Relaxed crystal structures

YV3B2 (P6/mmm), relaxed in PBEsol:
{"group": "P6/mmm", "cell": {"a": 5.326, "c": 3.174}, "sites": [["Y", "1a", 0, 0, 0], ["V", "3g", 0.5, 0, 0.5], ["B", "2c", "1/3", "2/3", 0]]}
